Relaxed crystal structures

LuOF (R-3m), relaxed in r2SCAN+D4:
{"group": "R-3m", "cell": {"a": 3.716, "c": 18.528}, "sites": [["Lu", "6c", 0, 0, 0.2412], ["O", "6c", 0, 0, 0.121], ["F", "6c", 0, 0, 0.3691]]}

LuOF (R-3m), relaxed in r2SCAN+D4:
{"group": "R-3m", "cell": {"a": 3.607, "c": 21.847}, "sites": [["Lu", "6c", 0, 0, 0.1021], ["O", "6c", 0, 0, 0.2042], ["F", "6c", 0, 0, 0.3839]]}

ScOF (Cmcm), relaxed in r2SCAN+D4:
{"group": "Cmcm", "cell": {"a": 3.223, "b": 13.252, "c": 3.989}, "sites": [["Sc", "4c", 0, 0.6764, 0.25], ["O", "4c", 0, 0.2833, 0.25], ["F", "4c", 0, 0.0815, 0.25]]}
